Relaxed structures: In0.1875Ga0.8125As/In0.4375Al0.1875Ga0.375As on GaAs(001)

Each layer is strained to the substrate's lattice, and an alloy is one quasirandom cell.

A superlattice of the two layers (Al5As48Ga27In16), relaxed in r2SCAN:
96
Lattice="7.9917 0 0 0 7.9917 0 0 0 35.5159" pbc="T T T"
Ga 3.992 0.047 0.696
Ga 3.991 3.96 0.734
In 0.004 0.056 0.775
Ga 0.003 3.952 0.791
As 2.124 0.024 2.244
As 5.867 0.027 2.236
As 2.028 3.969 2.186
As 5.962 3.967 2.177
Ga 2.06 2.009 3.645
Ga 5.929 2.01 3.641
Ga 2.058 5.981 3.594
Ga 5.931 5.982 3.587
As 7.99 1.996 4.926
As 7.989 5.997 4.89
As 3.996 2.009 5.145
As 3.996 5.985 5.109
Ga 3.995 4.005 6.547
In 7.99 4.006 6.536
In 7.99 7.983 6.538
Ga 3.995 7.986 6.556
As 2.103 4 8.052
As 5.886 4 8.053
As 2.088 7.989 8.072
As 5.901 7.99 8.073
Ga 2.055 2.01 9.464
Ga 5.934 2.011 9.465
Ga 2.056 5.983 9.465
Ga 5.934 5.983 9.466
As 7.99 2.085 10.782
As 7.99 5.908 10.774
As 3.995 1.988 10.964
As 3.995 6.005 10.957
Ga 7.99 4.003 12.282
In 7.989 7.987 12.301
Ga 3.995 4.002 12.352
Ga 3.995 7.986 12.401
As 1.978 4.007 13.733
As 6.011 4.008 13.736
As 2.051 7.981 13.863
As 5.937 7.981 13.867
Ga 1.991 2.037 15.183
Ga 5.997 2.038 15.187
Ga 1.988 5.954 15.227
Ga 6 5.954 15.233
As 3.992 2.033 16.548
As 0.001 2.074 16.598
As 3.991 5.968 16.612
As 0.002 5.906 16.67
Ga 0.003 3.955 18.141
In 0.004 0.026 18.188
In 3.989 0.034 18.182
In 3.989 3.971 18.239
As 1.865 3.893 19.71
As 6.122 3.899 19.691
As 1.998 0.095 19.83
As 5.991 0.086 19.812
Al 6.03 2.031 21.242
Al 1.955 2.032 21.279
In 1.95 5.953 21.281
In 6.039 5.951 21.271
As 4.012 2.115 22.62
As 7.967 2 22.747
As 4 5.891 22.837
As 7.985 5.999 22.961
In 4.022 0.065 24.241
Ga 4.022 3.942 24.243
Ga 7.97 0.057 24.26
Ga 7.977 3.946 24.254
As 2.004 3.883 25.613
As 1.895 0.108 25.718
As 6.001 3.972 25.705
As 6.1 0.006 25.81
Al 1.963 2.029 27.166
Ga 6.035 2.022 27.176
In 1.965 5.958 27.168
Ga 6.042 5.953 27.179
As 3.993 1.987 28.486
As 0.006 2.104 28.627
As 4.098 6.012 28.621
As 7.905 5.887 28.76
In 7.973 0.046 30.212
In 4.019 0.057 30.21
Ga 7.967 3.944 30.223
In 4.012 3.95 30.158
As 1.925 3.896 31.687
As 6.058 3.873 31.729
As 2 0.097 31.826
As 5.997 0.11 31.869
Al 1.994 2.042 33.27
Al 5.995 2.039 33.315
In 1.994 5.949 33.27
In 5.993 5.944 33.281
As 3.984 2.029 34.731
As 0.011 2.106 34.702
As 0.001 5.895 34.891
As 3.99 5.982 34.908
